Relaxed structures from a DFT study of Te on N's site at the I2 stacking fault on (0001) in InN (P63mc)

They can include metastable forms and reference structures, such as a clean host or a free molecule. Learned potentials proposed many of the starting structures, and made any amorphous part.

A guest at one site (In96N95Te, charge +1), relaxed in r2SCAN:
192
Lattice="10.6427 -6.1446 0 0 12.2892 0 -1.7738 -1.0241 22.9259" pbc="T T T"
N 5.33 -3.079 2.137
N 8.86 -3.068 2.13
N 7.103 -0.006 2.138
N 5.331 3.076 2.127
N 8.86 3.066 2.137
N 7.087 6.138 2.137
N 0 6.153 2.137
N 3.547 6.152 2.138
N 1.774 9.204 2.13
N 0.003 0.001 2.172
N 3.545 0 2.168
N 1.774 3.068 2.168
In 8.85 -5.112 2.804
In 3.548 -2.07 2.804
In 7.092 -2.048 2.834
In 5.339 1.033 2.804
In 8.869 1.023 2.832
In -0.017 4.106 2.804
In 3.565 4.105 2.804
In 7.097 4.096 2.834
In 1.774 7.164 2.834
In 5.321 7.167 2.832
In -0.001 10.219 2.804
In 1.775 1.023 2.865
N 8.831 -5.104 4.966
N 3.55 -2.091 4.967
N 7.091 -2.048 5.003
N 5.358 1.041 4.967
N 8.869 1.022 5
N -0.034 4.118 4.967
N 3.582 4.118 4.967
N 7.098 4.097 5.003
N 1.773 7.163 5.003
N 5.321 7.167 5
N -0.003 10.198 4.967
N 1.774 1.023 5.087
In -0.079 -0.047 5.581
In 3.626 -0.047 5.583
In 1.774 3.161 5.582
In 5.328 -3.082 5.692
In 8.865 -3.071 5.689
In 7.105 -0.003 5.691
In 5.325 3.073 5.69
In 8.862 3.063 5.691
In 7.085 6.141 5.691
In -0.004 6.153 5.692
In 3.551 6.152 5.691
In 1.774 9.211 5.689
N -0.072 -0.043 7.754
N 3.619 -0.043 7.755
N 1.774 3.153 7.754
N 5.322 -3.074 7.861
N 8.871 -3.075 7.864
N 7.095 -0.002 7.86
In 1.773 1.022 7.922
N 5.319 3.069 7.864
N 8.868 3.071 7.861
N 0 6.144 7.861
N 3.547 6.144 7.86
N 7.094 6.142 7.861
N 1.774 9.218 7.864
In 8.869 1.022 8.541
In 5.321 7.167 8.541
In 8.864 -5.119 8.555
In 3.547 -2.055 8.556
In 7.092 -2.048 8.555
In 5.325 1.025 8.556
In -0.005 4.097 8.556
In 3.551 4.097 8.556
In 7.098 4.096 8.555
In 1.774 7.164 8.555
In 0 10.234 8.555
Te 1.773 1.022 10.647
N 8.759 -5.117 10.74
N 3.597 -2.147 10.74
N 7.07 -2.036 10.733
N 5.43 1.028 10.741
N 8.868 1.022 10.711
N 7.119 4.109 10.733
N -0.06 4.186 10.74
N 3.606 4.187 10.741
N 1.773 7.139 10.733
N 5.32 7.167 10.711
N -0.05 10.142 10.74
In 7.011 -4.065 11.455
In 5.305 -1.017 11.456
In 8.797 -0.97 11.456
In 7.179 2.08 11.456
In 1.773 5.1 11.456
In 8.884 5.128 11.455
In 5.392 5.175 11.456
In -0.014 8.102 11.455
In 3.56 8.102 11.456
In 1.773 -1.476 11.619
In -0.391 2.271 11.619
In 3.937 2.272 11.619
N 7.078 -4.082 13.629
N 5.312 -1.021 13.625
N 8.847 -1.019 13.63
N 7.111 2.063 13.63
N 1.773 5.11 13.625
N 5.343 5.126 13.63
N 8.877 5.124 13.624
N 0.004 8.169 13.63
N 3.542 8.169 13.63
N 1.773 -1.093 13.724
N -0.059 2.08 13.724
N 3.605 2.08 13.724
In 5.298 -3.07 14.341
In -0.003 -0.003 14.342
In 3.549 -0.003 14.341
In 7.08 0.016 14.34
In 1.773 3.073 14.341
In 8.891 3.075 14.34
In -0.009 6.122 14.341
In 3.555 6.122 14.34
In 7.11 6.161 14.34
In 8.803 -3.036 14.417
In 5.386 3.109 14.418
In 1.773 9.14 14.417
N 5.314 -3.073 16.503
N 0.001 -0.001 16.502
N 3.544 -0.001 16.501
N 7.089 0.004 16.501
N 1.772 3.067 16.501
N 8.877 3.074 16.502
N -0.003 6.137 16.503
N 3.549 6.136 16.501
N 7.101 6.149 16.502
N 8.851 -3.065 16.555
N 5.338 3.08 16.556
N 1.772 9.196 16.555
In 7.08 -4.1 17.221
In 1.772 -1.026 17.199
In 5.317 -1.023 17.2
In 8.861 -1.012 17.217
In -0.002 2.046 17.199
In 3.547 2.047 17.199
In 7.112 2.046 17.217
In 1.773 5.114 17.2
In 5.329 5.134 17.217
In 8.872 5.121 17.204
In -0.01 8.179 17.221
In 3.555 8.178 17.217
N 7.092 -4.1 19.378
N 1.772 -1.025 19.362
N 5.319 -1.024 19.36
N 8.867 -1.023 19.373
N 0 2.045 19.362
N 3.545 2.046 19.362
N 7.102 2.047 19.373
N 1.774 5.117 19.36
N 5.325 5.126 19.373
N 8.87 5.12 19.365
N -0.004 8.19 19.378
N 3.548 8.189 19.373
In 5.321 3.071 20.043
In 5.319 -3.07 20.056
In 8.871 -3.075 20.055
In 0.001 -0.001 20.059
In 3.544 -0.002 20.055
In 7.092 -0.002 20.057
In 1.771 3.069 20.055
In 8.87 3.076 20.067
In 0.002 6.14 20.056
In 3.545 6.14 20.057
In 7.1 6.141 20.067
In 1.774 9.218 20.055
N 5.32 -3.072 22.214
N 8.873 -3.074 22.221
N 0 -0.001 22.225
N 3.545 -0.005 22.221
N 7.093 -0.002 22.216
N 1.769 3.07 22.221
N 5.322 3.071 22.205
N 8.867 3.076 22.23
N 0.001 6.141 22.214
N 3.546 6.142 22.216
N 7.099 6.139 22.23
N 1.775 9.219 22.221
In 7.092 -4.094 22.894
In -1.769 -1.023 22.923
In 1.771 -1.024 22.917
In 5.323 -1.027 22.902
In 8.869 -1.022 22.899
In 0 2.044 22.917
In 3.551 2.049 22.891
In 7.089 2.046 22.899
In 1.773 5.121 22.902
In 5.318 5.115 22.899
In 0.001 8.187 22.894
In 3.551 8.19 22.899

A guest at one site (In96N95Te, charge +1), relaxed in r2SCAN:
192
Lattice="10.6427 -6.1446 0 0 12.2892 0 -1.7738 -1.0241 22.9259" pbc="T T T"
In 5.323 -3.072 0.001
In 0.001 -0.001 0.007
In 0.002 6.143 0.001
N 8.868 3.073 2.145
N 7.096 6.141 2.145
N 5.323 -3.071 2.158
N 8.872 -3.073 2.155
N -0.001 -0.002 2.167
N 3.551 -0.001 2.156
N 7.098 -0.001 2.155
N 1.776 3.073 2.156
N 5.324 3.072 2.154
N 0.003 6.143 2.158
N 3.549 6.145 2.155
N 1.776 9.217 2.155
In 8.863 -5.12 2.838
In 3.549 -2.051 2.842
In 7.098 -2.052 2.838
In 1.776 1.024 2.839
In 5.325 1.023 2.84
In 8.873 1.027 2.834
In 0 4.096 2.842
In 3.55 4.097 2.84
In 7.1 4.097 2.838
In 1.773 7.171 2.838
In 5.327 7.169 2.834
In -0.001 10.233 2.838
N 8.857 -5.118 5
N 3.549 -2.055 5.006
N 7.101 -2.06 5
N 1.77 1.02 5.008
N 5.33 1.02 5.008
N 8.882 1.027 4.997
N -0.004 4.099 5.006
N 3.55 4.103 5.008
N 7.103 4.099 5.003
N 1.768 7.177 5
N 5.332 7.176 4.997
N -0.002 10.227 5
In 5.326 -3.07 5.696
In 8.872 -3.077 5.698
In -0.019 -0.012 5.656
In 3.55 -0.007 5.674
In 7.118 -0.012 5.658
In 1.77 3.075 5.674
In 5.33 3.075 5.673
In 8.868 3.068 5.698
In 0.005 6.145 5.696
In 7.092 6.144 5.698
In 3.55 6.168 5.658
In 1.773 9.22 5.698
N -0.046 -0.028 7.816
N 3.55 -0.001 7.845
N 7.145 -0.028 7.818
N 1.776 3.072 7.845
N 5.324 3.072 7.845
N 3.55 6.199 7.818
N 5.327 -3.06 7.866
N 8.881 -3.082 7.867
N 8.861 3.063 7.867
N 0.014 6.141 7.866
N 7.084 6.14 7.867
N 1.773 9.229 7.867
In 1.721 0.992 8.44
In 5.378 0.992 8.441
In 3.55 4.159 8.441
In 8.86 -5.13 8.553
In 7.11 -2.054 8.553
In 3.55 -2.044 8.558
In 8.882 1.015 8.554
In 0.007 4.093 8.558
In 7.092 4.093 8.559
In 1.777 7.182 8.553
In 5.322 7.182 8.554
In -0.011 10.235 8.553
N 1.713 0.987 10.621
N 5.386 0.987 10.621
N 3.55 4.168 10.621
N 8.871 -5.128 10.729
N 3.55 -2.046 10.741
N 7.103 -2.046 10.729
N 8.871 1.017 10.73
N 0.005 4.094 10.741
N 7.094 4.094 10.741
N 1.781 7.171 10.729
N 5.318 7.171 10.73
N -0.004 10.243 10.729
In 3.549 2.047 10.872
In 7.097 -4.097 11.408
In 1.773 -1.03 11.427
In 5.326 -1.03 11.427
In 8.87 -1.025 11.44
In -0.003 2.048 11.427
In 7.102 2.048 11.427
In 1.773 5.124 11.427
In 5.326 5.124 11.427
In 8.871 5.12 11.441
In 0.002 8.192 11.408
In 3.549 8.192 11.44
N 7.097 -4.097 13.577
N 1.72 -1.121 13.611
N 5.378 -1.121 13.612
N 8.848 -1.012 13.621
N -0.109 2.047 13.611
Te 3.549 2.047 13.562
N 7.207 2.047 13.612
N 8.893 5.133 13.621
N 1.72 5.215 13.612
N 5.378 5.215 13.612
N 0.002 8.192 13.577
N 3.549 8.166 13.621
In 5.343 -3.161 14.328
In 8.784 -3.047 14.328
In 0.019 0.009 14.342
In 7.079 0.009 14.342
In 8.957 3.097 14.328
In 3.549 6.123 14.342
In -0.064 6.205 14.328
In 7.162 6.205 14.328
In 1.755 9.129 14.328
In 3.549 -0.472 14.488
In 1.367 3.307 14.488
In 5.731 3.307 14.489
N 5.325 -3.081 16.496
N 8.862 -3.072 16.496
N 0.004 0.001 16.507
N 7.094 0 16.507
N 8.879 3.074 16.496
N -0.004 6.15 16.496
N 3.549 6.141 16.507
N 7.103 6.15 16.496
N 1.773 9.208 16.496
N 3.549 -0.063 16.585
N 1.722 3.102 16.585
N 5.376 3.102 16.586
In 3.549 2.047 17.141
In 7.097 -4.097 17.218
In 8.873 -1.026 17.204
In 8.869 5.119 17.204
In 0.002 8.192 17.218
In 3.549 8.195 17.204
In 1.741 -1.049 17.252
In 5.357 -1.049 17.251
In -0.037 2.03 17.252
In 7.135 2.03 17.251
In 1.771 5.161 17.251
In 5.327 5.162 17.251
N 3.548 2.047 19.317
N 7.097 -4.097 19.374
N 1.765 -1.03 19.399
N 5.333 -1.031 19.398
N 8.873 -1.026 19.365
N -0.009 2.041 19.399
N 7.108 2.041 19.398
N 1.775 5.131 19.398
N 5.323 5.132 19.398
N 8.869 5.119 19.365
N 0.002 8.192 19.374
N 3.549 8.194 19.365
In 5.316 3.067 20.047
In 5.321 -3.081 20.078
In 8.865 -3.068 20.078
In -0.008 -0.006 20.088
In 3.549 0.007 20.051
In 7.106 -0.007 20.085
In 1.782 3.067 20.051
In 8.877 3.078 20.078
In -0.006 6.146 20.078
In 7.105 6.146 20.078
In 3.549 6.154 20.085
In 1.777 9.209 20.078
N 5.322 -3.076 22.235
N 8.87 -3.072 22.234
N -0.001 -0.002 22.244
N 3.549 0.003 22.216
N 7.098 -0.003 22.239
N 1.778 3.07 22.216
N 5.318 3.069 22.211
N 8.872 3.075 22.235
N -0.001 6.144 22.235
N 3.548 6.146 22.239
N 7.1 6.144 22.235
N 1.776 9.215 22.234
In 7.097 -4.097 22.922
In 1.78 -1.024 22.917
In 5.319 -1.024 22.916
In 3.549 2.047 22.916
In 0.005 2.051 22.917
In 7.093 2.05 22.91
In 1.774 5.116 22.916
In 5.323 5.115 22.91
In 0.002 8.193 22.922

A guest at one site (In96N95Te, charge +1), relaxed in r2SCAN:
192
Lattice="10.6427 -6.1446 0 0 12.2892 0 -1.7738 -1.0241 22.9259" pbc="T T T"
N 5.319 -3.072 2.144
N 8.864 -3.03 2.104
N 3.586 -0.018 2.103
N 7.094 -0.001 2.138
N 8.834 3.047 2.104
N 1.778 3.114 2.103
N 5.323 3.073 2.144
N 0 6.142 2.144
N 3.547 6.144 2.138
N 7.056 6.126 2.104
N 1.808 9.191 2.104
N -0.001 -0.001 2.208
In 8.794 -5.078 2.71
In 1.848 1.067 2.71
In 0 10.154 2.71
In 3.545 -2.048 2.834
In 7.086 -2.041 2.829
In 5.332 1.027 2.829
In 8.866 1.012 2.828
In -0.001 4.094 2.834
In 3.556 4.103 2.829
In 7.096 4.097 2.834
In 1.775 7.156 2.829
In 5.31 7.172 2.828
N 8.801 -5.082 4.877
N 1.84 1.062 4.876
N -0.001 10.162 4.877
N 3.527 -2.037 5.013
N 7.085 -2.049 4.999
N 5.325 1.031 4.998
N 8.873 1.015 4.998
N -0.001 4.072 5.013
N 3.556 4.095 4.998
N 7.114 4.107 5.013
N 1.768 7.16 4.999
N 5.316 7.176 4.998
In -0.001 -0.001 5.068
In 5.308 -3.066 5.689
In 8.854 -3.081 5.69
In 3.547 0.016 5.69
In 7.094 -0.001 5.675
In 1.787 3.063 5.69
In 5.333 3.079 5.689
In 8.882 3.063 5.69
In -0.001 6.129 5.689
In 3.547 6.144 5.675
In 7.094 6.16 5.69
In 1.759 9.208 5.69
Te 0 0 7.792
N 7.095 -0.001 7.841
N 3.547 6.144 7.841
N 5.288 -3.054 7.861
N 8.801 -2.989 7.869
N 3.653 0.016 7.869
N 8.83 2.971 7.869
N 5.353 3.09 7.861
N 1.841 3.155 7.869
N -0.001 6.106 7.861
N 6.988 6.16 7.869
N 1.812 9.116 7.869
In 3.52 -2.033 8.567
In 7.019 -1.995 8.577
In 8.859 0.931 8.577
In 5.406 1.061 8.577
In -0.001 4.064 8.567
In 7.121 4.111 8.567
In 3.623 4.15 8.577
In 1.783 7.075 8.577
In 5.236 7.206 8.577
In 8.478 -4.896 8.762
In 2.164 1.249 8.763
In -0.001 9.79 8.762
N 3.533 -2.041 10.739
N -0.001 4.08 10.739
N 7.108 4.104 10.738
N 7.071 -2.043 10.752
N 5.338 1.041 10.752
N 8.875 0.999 10.753
N 3.571 4.102 10.752
N 1.767 7.145 10.752
N 5.303 7.185 10.753
N 8.809 -5.087 10.862
N 1.833 1.058 10.864
N -0.001 10.172 10.862
In 7.025 -4.057 11.549
In 1.776 -1.027 11.479
In 5.302 -1.008 11.459
In 8.863 -1.05 11.461
In -0.001 2.051 11.479
In 7.119 2.055 11.46
In 1.779 5.095 11.459
In 5.34 5.137 11.46
In 8.864 5.117 11.48
In -0.001 8.112 11.549
In 3.522 8.2 11.461
In 3.617 2.088 11.55
N 1.772 -1.025 13.644
N 5.314 -1.019 13.627
N 8.866 -1.035 13.629
N -0.002 2.046 13.644
N 7.104 2.052 13.628
N 1.775 5.11 13.627
N 5.329 5.126 13.628
N 8.868 5.12 13.644
N 3.537 8.195 13.629
N 7.073 -4.086 13.691
N 3.57 2.061 13.693
N -0.001 8.168 13.691
In -0.002 -0.001 14.347
In 3.545 -0.001 14.348
In 7.094 0 14.327
In 1.772 3.07 14.348
In 3.548 6.143 14.327
In 5.296 -3.058 14.356
In 8.868 -3.076 14.351
In 5.348 3.087 14.359
In 8.869 3.073 14.352
In -0.001 6.115 14.356
In 7.096 6.144 14.352
In 1.771 9.217 14.351
N 5.315 -3.069 16.511
N 8.869 -3.076 16.51
N -0.003 -0.002 16.507
N 3.544 -0.002 16.505
N 7.094 0.002 16.49
N 1.77 3.07 16.505
N 5.331 3.078 16.516
N 8.868 3.074 16.51
N 0 6.137 16.511
N 3.549 6.142 16.49
N 7.097 6.143 16.51
N 1.771 9.218 16.51
In 7.09 -4.097 17.193
In 1.771 -1.023 17.2
In 5.322 -1.02 17.192
In 8.863 -1.026 17.19
In 0 2.045 17.2
In 3.55 2.049 17.182
In 7.101 2.045 17.201
In 1.778 5.118 17.192
In 5.321 5.126 17.201
In 8.869 5.12 17.205
In -0.003 8.189 17.193
In 3.544 8.188 17.19
N 8.866 -1.024 19.348
N 3.547 2.048 19.343
N 3.547 8.19 19.348
N 7.091 -4.1 19.359
N 1.772 -1.021 19.364
N 5.322 -1.023 19.351
N 0.002 2.044 19.364
N 7.099 2.046 19.364
N 1.775 5.12 19.351
N 5.321 5.125 19.364
N 8.868 5.12 19.369
N -0.004 8.191 19.359
In 5.315 -3.071 20.036
In 8.867 -3.07 20.03
In 3.551 0.004 20.037
In 7.095 -0.006 20.042
In 1.779 3.073 20.037
In 5.317 3.07 20.029
In -0.001 6.138 20.036
In 3.542 6.147 20.042
In 1.776 9.213 20.03
In -0.002 -0.002 20.057
In 8.87 3.073 20.056
In 7.096 6.144 20.056
N 5.31 -3.068 22.2
N 8.868 -3.063 22.191
N -0.001 -0.001 22.232
N 3.556 0.006 22.2
N 7.095 -0.012 22.204
N 1.783 3.076 22.2
N 5.312 3.066 22.191
N 8.869 3.072 22.231
N -0.002 6.132 22.2
N 7.095 6.144 22.231
N 3.538 6.15 22.204
N 1.782 9.211 22.191
In 7.093 -4.075 22.867
In 1.793 -1.035 22.867
In 5.32 -1.025 22.897
In 8.869 -1.024 22.9
In 3.546 2.047 22.9
In 7.076 2.036 22.867
In 0.001 2.069 22.867
In 1.773 5.119 22.897
In 5.302 5.11 22.867
In 8.868 5.12 22.919
In 0.018 8.18 22.867
In 3.548 8.192 22.9

A guest at one site (In96N95Te, charge +1), relaxed in r2SCAN:
192
Lattice="10.6427 -6.1446 0 0 12.2892 0 -1.7738 -1.0241 22.9259" pbc="T T T"
In 5.334 -3.075 0.016
In 8.862 -3.066 0.025
In 7.105 -0.006 0.013
In 5.334 3.078 0.025
In 8.862 3.069 0.016
In 7.09 6.138 0.016
In 0.005 6.155 0.016
In 3.548 6.154 0.013
In 1.777 9.206 0.025
N 5.329 -3.074 2.172
N 8.87 -3.07 2.179
N 0.005 0.002 2.151
N 3.549 0.001 2.151
N 7.101 -0.003 2.168
N 1.776 3.071 2.151
N 5.326 3.073 2.178
N 8.867 3.072 2.172
N 0.004 6.15 2.172
N 3.549 6.149 2.168
N 7.095 6.141 2.172
N 1.778 9.214 2.179
In 8.874 -5.123 2.85
In 1.777 1.025 2.848
In 5.323 1.02 2.85
In 3.546 4.098 2.85
In 0.001 10.244 2.85
In 3.553 -2.045 2.852
In 7.098 -2.046 2.867
In 8.87 1.023 2.862
In 0.007 4.098 2.852
In 7.097 4.096 2.869
In 1.779 7.168 2.867
In 5.322 7.168 2.862
N 8.871 -5.12 5.012
N 3.556 -2.049 5.015
N 7.099 -2.043 5.023
N 1.779 1.026 5.01
N 5.326 1.02 5.011
N 8.867 1.023 5.02
N 0.004 4.102 5.015
N 3.548 4.101 5.011
N 7.093 4.094 5.028
N 1.781 7.167 5.023
N 5.321 7.166 5.02
N 0.002 10.241 5.012
In 5.331 -3.076 5.701
In 8.873 -3.07 5.695
In 0.004 0.001 5.693
In 3.553 0 5.696
In 7.096 0.002 5.717
In 1.778 3.075 5.696
In 5.313 3.066 5.696
In 8.872 3.071 5.7
In 3.551 6.143 5.717
In 7.097 6.146 5.7
In 0.002 6.152 5.701
In 1.779 9.217 5.695
N 5.346 -3.085 7.862
N 8.876 -3.066 7.859
N 0.004 0.001 7.856
N 3.554 -0.005 7.859
N 7.098 0.001 7.883
N 1.774 3.078 7.859
N 5.301 3.059 7.859
N 8.866 3.073 7.863
N 3.551 6.144 7.883
N 7.095 6.14 7.863
N 0.003 6.17 7.862
N 1.784 9.218 7.859
In 8.869 -5.117 8.529
In 3.572 -2.06 8.521
In 1.781 1.027 8.529
In 0.003 4.121 8.521
In 7.075 4.084 8.519
In 0.004 10.237 8.529
In 7.106 -2.05 8.566
In 5.318 1.019 8.568
In 8.87 1.032 8.568
In 3.543 4.094 8.568
In 1.779 7.177 8.566
In 5.33 7.164 8.568
N 8.873 -5.12 10.706
N 3.599 -2.076 10.686
N 7.114 -2.055 10.743
N 1.776 1.024 10.705
N 5.311 1.015 10.744
N 8.87 1.041 10.744
N 3.535 4.09 10.744
N 7.049 4.068 10.685
N 0.003 4.153 10.686
N 1.778 7.186 10.743
N 5.338 7.159 10.744
N 0.003 10.242 10.706
In 1.83 -1.055 11.31
In 0.003 2.11 11.31
In 8.818 5.089 11.309
In 7.109 -4.103 11.441
In 5.337 -1.035 11.432
In 8.875 -1.008 11.432
In 3.539 2.042 11.441
In 7.082 2.043 11.432
In 1.773 5.137 11.431
In 5.312 5.11 11.432
In 0.003 8.206 11.441
In 3.566 8.188 11.432
N 1.836 -1.058 13.484
N 0.003 2.117 13.484
N 8.812 5.086 13.483
N 7.117 -4.108 13.626
N 5.327 -1.038 13.608
N 8.882 -1.014 13.608
N 3.53 2.037 13.626
N 7.084 2.052 13.608
N 1.766 5.13 13.608
N 5.321 5.107 13.608
N 0.003 8.216 13.626
N 3.564 8.197 13.608
In 0.002 0 13.749
In 5.34 -3.081 14.315
In 8.884 -3.063 14.301
In 3.552 -0.016 14.301
In 7.098 0 14.282
In 1.763 3.082 14.301
In 5.308 3.063 14.315
In 8.857 3.079 14.301
In 3.55 6.145 14.282
In 7.096 6.129 14.301
In 0.003 6.163 14.315
In 1.791 9.224 14.301
Te 0.002 0 16.44
N 7.098 0 16.446
N 3.55 6.145 16.446
N 5.355 -3.09 16.489
N 8.828 -2.973 16.48
N 3.658 -0.012 16.48
N 8.807 2.985 16.48
N 5.293 3.055 16.489
N 1.82 3.172 16.48
N 6.99 6.133 16.48
N 0.003 6.18 16.489
N 1.84 9.129 16.48
In 7.126 -4.113 17.194
In 5.411 -1.054 17.189
In 8.854 -0.933 17.189
In 3.522 2.032 17.194
In 7.028 1.988 17.189
In 5.237 5.09 17.189
In 1.794 5.211 17.189
In 3.62 8.132 17.189
In 0.002 8.225 17.194
In 2.183 -1.259 17.37
In 0.003 2.518 17.37
In 8.465 4.886 17.371
N 7.103 -4.099 19.362
N 5.332 -1.027 19.358
N 8.87 -1.016 19.358
N 3.545 2.046 19.362
N 7.092 2.043 19.358
N 1.778 5.129 19.358
N 5.316 5.118 19.358
N 0.003 8.199 19.362
N 3.557 8.187 19.358
N 1.829 -1.055 19.462
N 0.002 2.109 19.462
N 8.819 5.09 19.462
In 0.003 0 20.017
In 5.324 -3.072 20.063
In 8.834 -3.046 20.117
In 3.591 0.02 20.117
In 7.098 0 20.078
In 8.868 3.027 20.118
In 1.814 3.098 20.117
In 5.324 3.072 20.064
In 0.002 6.145 20.063
In 3.55 6.145 20.078
In 7.056 6.164 20.118
In 1.78 9.171 20.117
N 5.323 -3.072 22.225
N 0.003 0 22.188
N 7.098 0.001 22.235
N 5.325 3.073 22.226
N 0.002 6.144 22.225
N 3.551 6.145 22.235
N 8.86 -3.065 22.263
N 3.562 0.007 22.262
N 1.788 3.079 22.262
N 8.871 3.059 22.264
N 7.086 6.151 22.264
N 1.777 9.203 22.263
In -1.766 -1.021 22.913
In 1.772 -1.021 22.913
In 0.002 2.043 22.913

A guest at one site (In96N95Te, charge +1), relaxed in r2SCAN:
192
Lattice="10.6427 -6.1446 0 0 12.2892 0 -1.7738 -1.0241 22.9259" pbc="T T T"
Te 0.001 0.001 2.034
N 5.292 -3.054 2.144
N 8.807 -2.985 2.139
N 3.654 0.012 2.14
N 7.096 0.001 2.109
N 8.826 2.976 2.139
N 5.351 3.09 2.144
N 1.837 3.16 2.14
N 0 6.112 2.144
N 3.548 6.146 2.109
N 6.989 6.157 2.139
N 1.818 9.121 2.139
In 7.028 -1.99 2.848
In 8.853 0.938 2.848
In 5.406 1.055 2.848
In 3.616 4.155 2.848
In 1.79 7.082 2.848
In 5.238 7.2 2.848
In 3.522 -2.032 2.852
In 0 4.068 2.852
In 7.121 4.112 2.852
In 8.48 -4.895 3.02
In 2.163 1.25 3.021
In 0 9.793 3.02
N 3.544 -2.045 5.02
N 7.089 -2.042 5.017
N 5.33 1.029 5.017
N 8.868 1.017 5.017
N 0 4.092 5.02
N 3.555 4.103 5.017
N 7.1 4.1 5.02
N 1.775 7.162 5.017
N 5.314 7.173 5.017
N 8.819 -5.091 5.114
N 1.824 1.054 5.115
N 0 10.185 5.114
In 5.322 -3.071 5.723
In 0 0.001 5.674
In 7.096 0.001 5.735
In 5.323 3.074 5.724
In 0 6.146 5.723
In 3.548 6.146 5.735
In 8.866 -3.028 5.772
In 3.588 -0.017 5.771
In 8.833 3.049 5.773
In 1.778 3.118 5.771
In 7.056 6.127 5.773
In 1.81 9.193 5.772
N 0 0.001 7.847
N 5.322 -3.072 7.885
N 8.87 -3.06 7.918
N 3.56 -0.004 7.918
N 7.097 0 7.892
N 1.776 3.087 7.918
N 5.322 3.074 7.886
N 8.858 3.068 7.92
N 0 6.146 7.885
N 3.547 6.147 7.892
N 7.085 6.138 7.92
N 1.784 9.213 7.918
In 8.875 -5.123 8.577
In 3.556 -2.051 8.61
In 7.088 -2.046 8.6
In 1.769 1.022 8.572
In 5.33 1.03 8.6
In 8.87 1.017 8.6
In 0.001 4.107 8.61
In 3.557 4.102 8.6
In 7.087 4.092 8.615
In 1.772 7.162 8.6
In 5.316 7.174 8.6
In 0 10.248 8.577
N 8.872 -5.122 10.748
N 1.771 1.023 10.741
N -0.001 10.246 10.748
N 3.548 -2.046 10.769
N 7.093 -2.05 10.762
N 5.327 1.028 10.762
N 8.87 1.023 10.762
N 0.001 4.097 10.769
N 3.553 4.101 10.762
N 7.094 4.096 10.776
N 1.771 7.168 10.762
N 5.32 7.171 10.762
In 3.544 2.047 11.444
In 7.098 -4.1 11.456
In 1.771 -1.019 11.455
In 5.322 -1.021 11.459
In 8.867 -1.025 11.457
In 0.002 2.044 11.455
In 7.1 2.048 11.469
In 1.776 5.121 11.459
In 5.323 5.126 11.469
In 8.872 5.123 11.461
In -0.002 8.199 11.456
In 3.546 8.193 11.457
N 7.095 -4.1 13.627
N 1.771 -1.019 13.625
N 5.322 -1.023 13.623
N 8.868 -1.023 13.62
N 0.003 2.044 13.625
N 3.545 2.047 13.61
N 7.099 2.048 13.636
N 1.774 5.122 13.623
N 5.322 5.126 13.636
N 8.87 5.122 13.632
N -0.004 8.195 13.627
N 3.548 8.193 13.62
In 5.318 -3.071 14.311
In 8.87 -3.069 14.304
In -0.001 0 14.329
In 3.551 0.004 14.31
In 7.096 -0.005 14.317
In 1.778 3.074 14.31
In 5.315 3.07 14.305
In 8.87 3.077 14.331
In -0.001 6.142 14.311
In 3.543 6.149 14.317
In 7.099 6.144 14.331
In 1.777 9.217 14.304
N 5.312 -3.067 16.473
N 8.869 -3.061 16.464
N -0.001 0 16.505
N 3.557 0.007 16.473
N 7.096 -0.011 16.477
N 1.784 3.078 16.473
N 5.311 3.067 16.464
N 8.869 3.074 16.506
N -0.001 6.135 16.473
N 7.096 6.145 16.506
N 3.537 6.152 16.477
N 1.783 9.213 16.464
In 7.094 -4.073 17.14
In 1.794 -1.033 17.14
In 7.076 2.037 17.14
In 0.001 2.071 17.14
In 5.301 5.111 17.14
In 0.019 8.181 17.14
In 5.321 -1.024 17.171
In 8.87 -1.022 17.173
In 3.546 2.048 17.173
In 1.773 5.121 17.171
In 8.87 5.122 17.195
In 3.549 8.194 17.173
N 7.091 -4.05 19.302
N 1.815 -1.042 19.301
N 5.321 -1.023 19.339
N 8.869 -1.025 19.341
N 3.548 2.049 19.342
N 7.058 2.023 19.301
N 0.005 2.094 19.301
N 1.774 5.121 19.339
N 5.28 5.103 19.301
N 0.037 8.167 19.302
N 3.547 8.195 19.341
N 8.869 5.121 19.412
In 0.079 0.046 19.905
In 8.869 2.982 19.904
In 7.016 6.191 19.904
In 5.312 -3.064 20.03
In 8.869 -3.072 20.032
In 3.559 0.005 20.03
In 7.094 -0.011 20.028
In 1.783 3.081 20.03
In 5.321 3.073 20.032
In 0.002 6.133 20.03
In 3.536 6.15 20.028
In 1.774 9.218 20.032
N 0.07 0.041 22.071
N 8.869 2.992 22.07
N 7.025 6.186 22.07
N 5.312 -3.073 22.199
N 8.869 -3.092 22.21
N 3.551 0.01 22.199
N 7.101 -0.007 22.198
N 1.784 3.072 22.199
N 5.339 3.083 22.21
In 8.869 5.121 22.24
N -0.006 6.138 22.199
N 3.544 6.155 22.198
N 1.756 9.228 22.21
In 7.083 -4.103 22.887
In 1.773 -1.009 22.888
In 5.322 -1.023 22.871
In 8.869 -1.037 22.895
In 0.012 2.041 22.887
In 7.108 2.042 22.887
In 3.56 2.056 22.895
In 1.774 5.122 22.871
In 5.322 5.136 22.887
In -0.013 8.187 22.887
In 3.535 8.201 22.895
